Relaxed crystal structures

BaSrH2I2 (P4mm), relaxed in r2SCAN:
{"group": "P4mm", "cell": {"a": 4.551, "c": 8.044}, "sites": [["H", "2c", 0.5, 0, 0], ["Sr", "1a", 0, 0, 0.156], ["I", "1b", 0.5, 0.5, 0.3239], ["Ba", "1b", 0.5, 0.5, 0.825], ["I", "1a", 0, 0, 0.6469]]}

Sr2H2IBr (P4mm), relaxed in r2SCAN:
{"group": "P4mm", "cell": {"a": 4.256, "c": 8.067}, "sites": [["H", "2c", 0.5, 0, 0], ["Sr", "1a", 0, 0, 0.1571], ["I", "1b", 0.5, 0.5, 0.3582], ["Sr", "1b", 0.5, 0.5, 0.8246], ["Br", "1a", 0, 0, 0.6909]]}

SrCaH2Br2 (P4mm), relaxed in r2SCAN:
{"group": "P4mm", "cell": {"a": 4.039, "c": 7.618}, "sites": [["H", "2c", 0.5, 0, 0], ["Ca", "1a", 0, 0, 0.1647], ["Br", "1b", 0.5, 0.5, 0.3254], ["Sr", "1b", 0.5, 0.5, 0.8139], ["Br", "1a", 0, 0, 0.6461]]}

Sr2AuH2I (P4mm), relaxed in r2SCAN:
{"group": "P4mm", "cell": {"a": 4.281, "c": 7.672}, "sites": [["H", "2c", 0.5, 0, 0], ["Sr", "1a", 0, 0, 0.1577], ["I", "1b", 0.5, 0.5, 0.3683], ["Sr", "1b", 0.5, 0.5, 0.82], ["Au", "1a", 0, 0, 0.6636]]}

SrPtH4 (P4/mmm), relaxed in r2SCAN:
{"group": "P4/mmm", "cell": {"a": 4.595, "c": 3.671}, "sites": [["Pt", "1a", 0, 0, 0], ["Sr", "1d", 0.5, 0.5, 0.5], ["H", "4j", 0.2497, 0.2497, 0]]}

SrPtH4 (Immm), relaxed in r2SCAN:
{"group": "Immm", "cell": {"a": 7.076, "b": 4.933, "c": 4.236}, "sites": [["Pt", "2a", 0, 0, 0], ["Sr", "2b", 0, 0.5, 0.5], ["H", "8n", 0.1605, 0.2389, 0]]}

SrPtH4 (Immm), relaxed in PBEsol:
{"group": "Immm", "cell": {"a": 6.984, "b": 4.866, "c": 4.177}, "sites": [["Pt", "2a", 0, 0, 0], ["Sr", "2b", 0, 0.5, 0.5], ["H", "8n", 0.1629, 0.2442, 0]]}
